Relaxed structures: Pm-3m Pd3Sn(100) on Pm-3m KZnF3(100)

1 cell of Pd3Sn(100) on 1 of KZnF3(100), with [001] along [010]; the film is strained by +1.0% and +1.0% in the plane and −1.1% along its normal. The learned potential PET-MAD placed the film on the substrate, for up to three pairs of terminations. DFT then relaxed up to 6 Å on each side of the interface, with the rest of the substrate held and the rest of the film rigid, and the same atoms of each slab alone.

The interface (15 F, 5 K, 9 Pd, 3 Sn and 5 Zn atoms), relaxed in r2SCAN+rVV10:
37
Lattice="4.0344 0 0 0 4.0344 0 0 0 43.2" pbc="T T F"
F 2.012 2.016 6.584
K 4.032 4.032 6.752
F 2.014 0 8.62
Zn 2.014 2.017 8.577
F 4.032 2.014 8.62
F 2.016 2.016 10.606
K 4.033 4.03 10.642
F 2.017 0 12.622
F 0 2.017 12.622
Zn 2.017 2.017 12.622
K 0 0 14.639
F 2.017 2.017 14.639
F 2.017 0 16.657
F 0 2.017 16.657
Zn 2.017 2.017 16.657
K 0 0 18.674
F 2.017 2.017 18.674
F 2.019 0 20.672
F 0.002 2.018 20.671
Zn 2.019 2.018 20.687
K 0.006 0 22.638
F 2.024 2.019 22.695
F 2.021 0.001 24.529
F 0.012 2.018 24.533
Zn 2.019 2.018 24.735
Pd 3.827 2.007 26.926
Pd 1.809 4.024 26.925
Sn 3.843 4.025 28.731
Pd 1.84 2.009 28.865
Pd 3.856 2.008 30.785
Pd 1.835 4.026 30.785
Pd 1.839 2.01 32.738
Sn 3.859 4.025 32.701
Pd 3.861 2.008 34.701
Pd 1.847 4.026 34.703
Pd 1.842 2.011 36.633
Sn 3.862 4.025 36.604

The strained slab of Pm-3m Pd3Sn(100) alone (9 Pd and 3 Sn atoms), relaxed in r2SCAN+rVV10:
12
Lattice="4.0344 0 0 0 4.0344 0 0 0 23.04" pbc="T T F"
Pd 3.865 2.009 6.686
Pd 1.848 4.026 6.686
Sn 3.865 4.026 8.484
Pd 1.848 2.009 8.578
Pd 3.865 2.009 10.514
Pd 1.849 4.027 10.514
Sn 3.867 4.025 12.43
Pd 1.847 2.01 12.467
Pd 3.869 2.008 14.429
Pd 1.855 4.027 14.431
Sn 3.87 4.025 16.333
Pd 1.85 2.011 16.361

The interface (15 F, 5 K, 9 Pd, 3 Sn and 5 Zn atoms), relaxed in r2SCAN+rVV10:
37
Lattice="4.0344 0 0 0 4.0344 0 0 0 44.8" pbc="T T F"
F 2.012 2.016 7.207
K 4.032 4.032 7.375
F 2.014 0 9.243
Zn 2.014 2.017 9.2
F 4.032 2.014 9.243
F 2.016 2.016 11.23
K 4.033 4.03 11.266
F 2.017 0 13.245
F 0 2.017 13.245
Zn 2.017 2.017 13.245
K 0 0 15.263
F 2.017 2.017 15.263
F 2.017 0 17.28
F 0 2.017 17.28
Zn 2.017 2.017 17.28
K 0 0 19.297
F 2.017 2.017 19.297
Zn 2.002 2.015 21.308
F 4.019 2.015 21.313
F 2.002 4.033 21.308
F 1.985 2.014 23.324
K 4.002 4.031 23.324
F 1.966 4.03 25.227
Zn 1.976 2.013 25.328
F 3.996 2.012 25.353
Pd 2.959 2.001 27.851
Sn 1.02 4.018 27.993
Pd 0.998 2 29.846
Pd 3.029 4.018 29.847
Pd 3.017 2 31.762
Sn 1.004 4.017 31.882
Pd 1 2 33.761
Pd 3.015 4.017 33.763
Pd 3.019 2 35.693
Sn 1 4.016 35.774
Pd 1.002 1.997 37.586
Pd 3.017 4.017 37.586

The strained slab of Pm-3m Pd3Sn(100) alone (9 Pd and 3 Sn atoms), relaxed in r2SCAN+rVV10:
12
Lattice="4.0344 0 0 0 4.0344 0 0 0 23.04" pbc="T T F"
Pd 2.937 1.998 6.658
Sn 0.92 4.014 6.754
Pd 0.92 1.997 8.623
Pd 2.937 4.015 8.623
Pd 2.938 1.998 10.54
Sn 0.92 4.015 10.661
Pd 0.921 1.998 12.539
Pd 2.936 4.015 12.54
Pd 2.94 1.998 14.47
Sn 0.92 4.014 14.552
Pd 0.922 1.995 16.364
Pd 2.938 4.015 16.363

The interface (15 F, 5 K, 9 Pd, 3 Sn and 5 Zn atoms), relaxed in r2SCAN+rVV10:
37
Lattice="4.0344 0 0 0 4.0344 0 0 0 44.8" pbc="T T F"
Zn 2.01 2.018 7.236
F 4.028 2.02 7.17
F 2.008 4.033 7.168
F 2.013 2.017 9.222
K 4.029 4.034 9.154
F 2.013 0.002 11.234
Zn 2.013 2.019 11.237
F 4.03 2.017 11.232
K 0 0 13.247
F 2.017 2.017 13.247
F 2.017 0 15.264
F 0 2.017 15.264
Zn 2.017 2.017 15.264
K 0 0 17.282
F 2.017 2.017 17.282
F 2.017 0 19.299
F 0 2.017 19.299
Zn 2.017 2.017 19.299
K 0 0 21.282
F 2.017 2.016 21.309
F 0.001 2.016 23.278
Zn 2.018 2.016 23.337
F 2.017 4.034 23.278
K 0.002 4.033 25.112
F 2.017 2.015 25.337
Pd 2.016 2.008 27.934
Pd 4.034 4.024 28.081
Sn 4.033 2.007 29.816
Pd 2.017 4.025 29.914
Pd 2.017 2.008 31.838
Pd 4.034 4.024 31.852
Sn 0.001 2.006 33.763
Pd 2.015 4.026 33.8
Pd 2.023 2.008 35.764
Pd 0.003 4.024 35.763
Sn 0.004 2.006 37.666
Pd 2.019 4.027 37.694
